Relaxed structures from a DFT study of the aqueous cleavage of the B-N bond of B(NH2)(OH)-NHB(NH2)2 (a cluster model of boron nitride) by acid hydrolysis with H3O⁺; 3 further explicit waters

They can include metastable forms and fragments. Learned potentials proposed many of the starting structures.

The reactants' complex (2 B, 17 H, 4 N and 5 O atoms, charge +1, singlet), relaxed in B3LYP-D4 in a continuum of water:
28
pbc="F F F"
N 1.272 -0.341 2.938
B 0.558 0.346 1.951
N 1.285 1.488 1.233
N -0.758 0.024 1.525
B -1.616 0.657 0.551
N -2.798 0.004 0.089
O -1.223 1.884 0.047
O 0.137 0.922 -2.984
O -1.199 -1.297 -2.068
O 1.025 -2.196 -0.567
O 2.125 0.333 -1.137
H 0.881 -1.126 3.45
H 2.217 -0.098 3.218
H 2.063 1.882 1.771
H 1.673 1.115 0.317
H -1.147 -0.815 1.953
H -3.511 0.519 -0.421
H -3.176 -0.8 0.582
H 0.64 2.245 0.973
H 0.389 0.778 -3.909
H -1.81 2.243 -0.633
H -0.394 0.123 -2.734
H -0.47 -1.688 -1.539
H -1.813 -0.926 -1.397
H 1.468 -3.022 -0.817
H 0.846 -2.283 0.383
H 1.487 0.622 -1.832
H 1.852 -0.591 -0.945

The products' complex (2 B, 17 H, 4 N and 5 O atoms, charge +1, singlet), relaxed in B3LYP-D4 in a continuum of water:
28
pbc="F F F"
N 1.023 -1.555 0.414
B 0.266 -1.481 1.742
N -0.353 -2.649 2.2
N 0.197 -0.213 2.376
B -0.463 1.64 -2.003
N 0.181 2.582 -1.137
O -1.463 0.803 -1.566
O -0.864 -1.894 -1.657
O 2.293 0.949 -0.017
O -0.081 1.459 -3.316
O -2.052 1.085 1.035
H 1.546 -0.676 0.2
H 1.692 -2.333 0.404
H -0.328 -3.528 1.692
H -0.872 -2.69 3.072
H -0.139 -0.14 3.333
H 0.715 3.349 -1.539
H -0.276 2.853 -0.269
H -1.713 0.922 -0.611
H -1.123 -0.946 -1.733
H -0.478 -2.12 -2.517
H 3.034 0.974 -0.64
H 1.6 1.526 -0.421
H 0.866 0.517 2.142
H 0.358 -1.725 -0.383
H -1.328 0.616 1.513
H -2.864 0.623 1.294
H 0.625 2.052 -3.61

An intermediate (2 B, 17 H, 4 N and 5 O atoms, charge +1, singlet), relaxed in B3LYP-D4 in a continuum of water:
28
pbc="F F F"
N -0.049 -0.57 3.256
B 0.351 0.07 2.067
N 1.557 0.776 1.905
N -0.596 -0.016 0.87
B -0.443 -1.34 -0.028
N -1.595 -1.267 -1.134
O 0.861 -1.262 -0.644
O -0.72 -2.534 0.715
O -1.683 1.163 -2.679
O -0.019 2.327 -0.868
O 2.263 0.958 -1.364
H 0.521 -0.573 4.096
H -0.931 -1.06 3.356
H 1.846 1.192 1.028
H 2.245 0.854 2.647
H -1.563 0.02 1.211
H -1.506 -2.066 -1.772
H -2.532 -1.332 -0.719
H 1.126 -2.105 -1.037
H -0.475 0.826 0.278
H -1.236 1.121 -3.537
H -0.025 -2.736 1.358
H -1.574 -0.405 -1.72
H -1.085 1.696 -2.101
H 0.086 3.262 -0.636
H 0.887 1.984 -1.081
H 2.494 0.909 -2.304
H 1.796 0.109 -1.162

An intermediate (2 B, 17 H, 4 N and 5 O atoms, charge +1, singlet), relaxed in B3LYP-D4 in a continuum of water:
28
pbc="F F F"
N 1.129 -1.025 -1.383
B 1.672 -0.354 -0.107
N 3.004 0.106 -0.175
N 0.798 -0.233 0.982
B -0.601 -0.778 1.203
N -0.481 -2.219 1.973
O -1.328 -1.116 -0.008
O -1.308 0.135 2.109
O -1.834 1.316 -1.419
O -1.433 2.589 0.945
O 0.302 1.061 -3.106
H 0.938 -0.297 -2.113
H 1.773 -1.715 -1.786
H 3.461 0.573 0.602
H 3.59 0.005 -0.996
H 1.19 0.238 1.796
H -1.4 -2.616 2.199
H 0.039 -2.131 2.852
H -1.58 -0.309 -0.503
H -2.226 -0.14 2.246
H 0.013 -2.909 1.397
H -1.349 1.729 1.436
H -1.704 1.887 -0.618
H 0.22 -1.473 -1.178
H -0.564 3.011 1.019
H -2.703 1.554 -1.775
H 0.862 1.851 -3.054
H -0.482 1.261 -2.537

An intermediate (2 B, 17 H, 4 N and 5 O atoms, charge +1, singlet), relaxed in B3LYP-D4 in a continuum of water:
28
pbc="F F F"
N -1.422 1.223 1.854
B -0.554 1.38 0.703
N 0.708 2.076 0.877
N -0.883 0.738 -0.531
B 0.054 0.339 -1.613
N -0.772 -0.277 -2.846
O 0.925 1.383 -2.042
O -0.438 -2.616 0.129
O -0.477 -1.377 2.546
O 0.952 -0.894 -1.204
O 2.552 -0.02 0.666
H -2.393 0.964 1.698
H -1.34 1.88 2.627
H 1.132 2.478 0.044
H 0.804 2.698 1.677
H -1.75 0.206 -0.5
H -1.397 0.432 -3.247
H -0.151 -0.594 -3.599
H 1.626 1.071 -2.632
H 0.003 -3.472 0.239
H -0.474 -2.216 1.04
H 1.947 0.735 0.916
H -0.818 -0.456 2.388
H -1.078 -1.762 3.2
H 0.411 -1.617 -0.724
H 2.547 -0.619 1.429
H -1.357 -1.079 -2.581
H 1.64 -0.602 -0.514

A reactant or product on its own (1 B, 4 H, 1 N and 2 O atoms, singlet), relaxed in B3LYP-D4 in a continuum of water:
8
pbc="F F F"
N 0.78 0.647 -0.571
B -0.252 -0.06 0.084
O -0.04 -1.214 0.819
O -1.551 0.412 -0.006
H 1.753 0.362 -0.547
H 0.606 1.492 -1.106
H 0.885 -1.498 0.85
H -2.182 -0.141 0.478
